Relaxed structures: P42/mnm IrO2(110) on Ibam Ba2ZnSb2(010)

5 cells of IrO2(110) on 2 of Ba2ZnSb2(010), with [1-11] along [100]; the film is strained by +1.9% and −1.4% in the plane and +0.3% along its normal. The learned potential PET-MAD placed the film on the substrate, for up to three pairs of terminations. DFT then relaxed up to 6 Å on each side of the interface, with the rest of the substrate held and the rest of the film rigid, and the same atoms of each slab alone.

The interface (32 Ba, 40 Ir, 80 O, 32 Sb and 16 Zn atoms), relaxed in r2SCAN+rVV10:
200
Lattice="0 7.2047 0 -13.9368 0 0 0 0 51.84" pbc="T T F"
Ba -10.447 1.533 6.716
Ba -3.479 1.533 6.716
Ba -13.934 5.69 6.714
Ba -6.965 5.69 6.714
Sb -13.932 2.134 7.061
Sb -6.964 2.134 7.061
Sb -10.448 5.096 7.06
Sb -3.48 5.096 7.06
Zn -12.19 3.612 8.631
Zn -8.707 3.614 8.633
Zn -5.222 3.612 8.631
Zn -1.739 3.614 8.633
Sb -10.446 2.128 10.149
Sb -3.478 2.128 10.149
Sb -13.931 5.089 10.15
Sb -6.963 5.089 10.15
Ba -13.93 1.453 10.559
Ba -6.962 1.453 10.559
Ba -10.451 5.762 10.563
Ba -3.482 5.762 10.563
Ba -10.453 2.139 13.731
Ba -3.484 2.139 13.731
Ba -6.968 5.066 13.731
Ba 0 5.066 13.731
Sb -6.968 1.48 14.104
Sb 0 1.48 14.104
Sb -10.453 5.725 14.104
Sb -3.484 5.725 14.104
Zn -12.195 0 15.67
Zn -8.71 0 15.67
Zn -5.226 0 15.67
Zn -1.742 0 15.67
Sb -10.453 1.48 17.235
Sb -3.484 1.48 17.235
Sb -6.968 5.725 17.235
Sb 0 5.725 17.235
Ba -6.968 2.139 17.608
Ba 0 2.139 17.608
Ba -10.453 5.066 17.608
Ba -3.484 5.066 17.608
Ba -10.453 1.464 20.817
Ba -3.484 1.464 20.817
Ba -6.968 5.741 20.817
Ba 0 5.741 20.817
Sb -6.968 2.123 21.191
Sb 0 2.123 21.191
Sb -10.453 5.082 21.191
Sb -3.484 5.082 21.191
Zn -12.195 3.602 22.756
Zn -8.71 3.602 22.756
Zn -5.226 3.602 22.756
Zn -1.742 3.602 22.756
Sb -10.453 2.123 24.322
Sb -3.484 2.123 24.322
Sb -6.968 5.082 24.322
Sb 0 5.082 24.322
Ba -6.968 1.464 24.695
Ba 0 1.464 24.695
Ba -10.453 5.741 24.695
Ba -3.484 5.741 24.695
Ba -10.356 2.072 27.821
Ba -0.03 5.141 27.797
Ba -3.464 2.176 27.958
Ba -6.88 5.125 27.968
Sb -13.809 1.543 28.241
Sb -10.437 5.567 28.179
Sb -6.962 1.408 28.261
Sb -3.374 5.896 28.326
Zn -12.045 7.132 29.637
Zn -1.571 0.326 30.024
Zn -8.794 7.103 29.961
Zn -5.178 0.119 30.106
Sb -3.303 1.733 31.496
Ba -7.132 2.401 31.548
Sb -7.026 5.787 31.525
Sb -10.658 0.931 31.693
Ba -13.902 2.953 31.677
Ba -10.287 4.634 31.679
Ba -3.32 5.067 31.667
Sb -13.695 6.678 31.851
O -0.948 5.268 33.113
O -9.253 2.503 33.173
O -12.098 3.848 33.186
O -6.462 0.969 33.293
O -3.749 6.79 33.28
O -0.406 2.756 34.231
O -9.83 4.963 34.25
Ir -13.498 0.898 34.318
Ir -2.383 2.354 34.286
O -7.049 3.509 34.296
O -3.177 4.214 34.305
Ir -7.855 5.368 34.265
Ir -10.667 6.819 34.31
O -1.51 0.554 34.382
O -11.558 1.393 34.447
O -4.327 2.031 34.449
Ir -5.132 3.855 34.436
O -5.913 5.694 34.439
O -8.722 7.176 34.367
Ir -5.113 0.262 34.516
Ir -7.895 1.72 34.465
Ir -10.69 3.157 34.456
Ir -13.475 4.554 34.462
Ir -2.333 6.018 34.463
O -12.599 6.316 34.455
O -6.522 0.988 35.695
O -9.29 2.454 35.66
O -12.084 3.853 35.666
O -0.93 5.283 35.659
O -3.696 6.74 35.692
O -13.449 1.053 36.345
O -2.277 2.489 36.336
O -7.907 5.293 36.333
O -10.673 6.722 36.342
O -5.036 3.979 36.399
Ir -12.062 0.279 37.567
O -8.44 0.616 37.596
Ir -6.495 1.004 37.612
O -4.541 1.386 37.583
Ir -0.911 1.731 37.571
O -11.226 2.06 37.599
Ir -9.282 2.441 37.596
O -7.333 2.823 37.578
Ir -3.688 3.165 37.584
O -0.075 3.509 37.603
Ir -12.066 3.882 37.6
O -10.118 4.259 37.592
Ir -6.494 4.611 37.581
O -2.849 4.95 37.615
Ir -0.91 5.328 37.597
O -12.901 5.704 37.582
Ir -9.276 6.036 37.568
O -5.649 6.391 37.612
Ir -3.695 6.765 37.611
O -1.749 7.152 37.582
O -13.455 1.002 38.806
O -2.305 2.443 38.806
O -5.093 3.884 38.806
O -7.88 5.325 38.806
O -10.667 6.766 38.806
O -6.486 1.005 39.541
O -9.274 2.446 39.541
O -12.061 3.887 39.541
O -0.911 5.328 39.541
O -3.699 6.769 39.541
Ir -5.093 0.285 40.767
O -1.466 0.62 40.785
Ir -13.453 1.007 40.772
O -11.505 1.391 40.765
Ir -7.88 1.726 40.767
O -4.254 2.061 40.785
Ir -2.304 2.448 40.772
O -0.356 2.832 40.765
Ir -10.668 3.167 40.767
O -7.041 3.502 40.785
Ir -5.091 3.889 40.772
O -3.143 4.272 40.765
Ir -13.455 4.608 40.767
O -9.828 4.943 40.785
Ir -7.879 5.33 40.772
O -5.93 5.713 40.765
Ir -2.305 6.049 40.767
O -12.616 6.384 40.785
Ir -10.666 6.771 40.772
O -8.718 7.154 40.765
O -6.497 0.985 41.973
O -9.284 2.425 41.973
O -12.072 3.866 41.973
O -0.922 5.307 41.973
O -3.709 6.748 41.973
O -13.442 1.031 42.717
O -2.293 2.471 42.717
O -5.08 3.913 42.717
O -7.867 5.353 42.717
O -10.655 6.794 42.717
Ir -6.469 1.036 43.887
Ir -9.257 2.477 43.887
Ir -12.044 3.918 43.887
Ir -0.894 5.359 43.887
Ir -3.682 6.8 43.887
Ir -12.044 0.317 43.976
O -8.414 0.662 44.018
O -4.523 1.409 44.012
Ir -0.895 1.758 43.976
O -11.201 2.103 44.018
O -7.31 2.85 44.012
Ir -3.682 3.198 43.976
O -0.052 3.544 44.018
O -10.098 4.291 44.012
Ir -6.47 4.639 43.976
O -2.839 4.985 44.018
O -12.885 5.732 44.012
Ir -9.257 6.08 43.976
O -5.627 6.426 44.018
O -1.736 7.173 44.012
O -13.44 1.033 45.129
O -2.291 2.474 45.129
O -5.078 3.915 45.129
O -7.865 5.356 45.129
O -10.652 6.797 45.129

The strained slab of P42/mnm IrO2(110) alone (40 Ir and 80 O atoms), relaxed in r2SCAN+rVV10:
120
Lattice="0 7.2047 0 -13.9368 0 0 0 0 25.6" pbc="T T F"
O -6.455 1.042 6.848
O -9.243 2.483 6.848
O -12.03 3.924 6.849
O -0.881 5.365 6.848
O -3.668 6.806 6.848
Ir -5.061 0.324 8.018
O -1.43 0.666 7.996
O -11.48 1.421 8.002
Ir -7.848 1.765 8.018
O -4.217 2.107 7.996
O -0.331 2.862 8.002
Ir -10.636 3.206 8.019
O -7.004 3.548 7.996
O -3.118 4.303 8.002
Ir -13.423 4.647 8.018
O -9.792 4.989 7.996
O -5.906 5.744 8.002
Ir -2.274 6.088 8.018
O -12.579 6.43 7.996
O -8.693 7.185 8.002
Ir -13.423 1.045 8.1
Ir -2.273 2.486 8.1
Ir -5.061 3.927 8.1
Ir -7.848 5.368 8.1
Ir -10.635 6.809 8.1
O -6.458 1.036 9.256
O -9.246 2.477 9.256
O -12.033 3.918 9.256
O -0.884 5.359 9.256
O -3.671 6.8 9.256
O -13.447 0.996 10.008
O -2.298 2.437 10.008
O -5.085 3.878 10.008
O -7.873 5.319 10.008
O -10.66 6.76 10.008
Ir -12.041 0.3 11.217
O -8.413 0.643 11.196
Ir -6.467 1.022 11.203
O -4.522 1.398 11.212
Ir -0.892 1.741 11.217
O -11.201 2.084 11.196
Ir -9.255 2.463 11.203
O -7.31 2.839 11.212
Ir -3.679 3.182 11.217
O -0.051 3.525 11.196
Ir -12.042 3.904 11.203
O -10.097 4.28 11.212
Ir -6.467 4.623 11.217
O -2.838 4.966 11.196
Ir -0.892 5.345 11.203
O -12.884 5.721 11.212
Ir -9.254 6.064 11.217
O -5.626 6.407 11.196
Ir -3.68 6.786 11.203
O -1.735 7.162 11.212
O -13.435 1.021 12.433
O -2.286 2.462 12.433
O -5.073 3.903 12.433
O -7.861 5.344 12.433
O -10.648 6.785 12.433
O -6.467 1.024 13.168
O -9.254 2.465 13.168
O -12.041 3.906 13.168
O -0.892 5.347 13.168
O -3.679 6.788 13.168
Ir -5.073 0.304 14.394
O -1.447 0.639 14.412
Ir -13.434 1.026 14.399
O -11.486 1.409 14.391
Ir -7.861 1.745 14.394
O -4.234 2.08 14.412
Ir -2.284 2.467 14.399
O -0.336 2.85 14.391
Ir -10.648 3.186 14.394
O -7.021 3.521 14.412
Ir -5.072 3.908 14.399
O -3.124 4.291 14.391
Ir -13.435 4.627 14.394
O -9.809 4.962 14.412
Ir -7.859 5.349 14.399
O -5.911 5.732 14.391
Ir -2.286 6.068 14.394
O -12.596 6.403 14.412
Ir -10.647 6.79 14.399
O -8.698 7.173 14.391
O -6.477 1.003 15.6
O -9.265 2.444 15.6
O -12.052 3.885 15.6
O -0.903 5.326 15.6
O -3.69 6.767 15.6
O -13.423 1.05 16.344
O -2.273 2.49 16.344
O -5.061 3.931 16.344
O -7.848 5.372 16.344
O -10.635 6.813 16.344
Ir -6.45 1.055 17.514
Ir -9.237 2.496 17.514
Ir -12.024 3.937 17.514
Ir -0.875 5.378 17.514
Ir -3.662 6.819 17.514
Ir -12.025 0.336 17.602
O -8.395 0.681 17.645
O -4.503 1.428 17.639
Ir -0.875 1.776 17.602
O -11.182 2.122 17.645
O -7.291 2.869 17.639
Ir -3.663 3.217 17.602
O -0.033 3.563 17.645
O -10.078 4.31 17.639
Ir -6.45 4.658 17.602
O -2.82 5.004 17.645
O -12.866 5.751 17.639
Ir -9.238 6.099 17.602
O -5.607 6.445 17.645
O -1.716 7.192 17.639
O -13.421 1.052 18.756
O -2.271 2.493 18.756
O -5.058 3.934 18.756
O -7.846 5.375 18.756
O -10.633 6.816 18.756
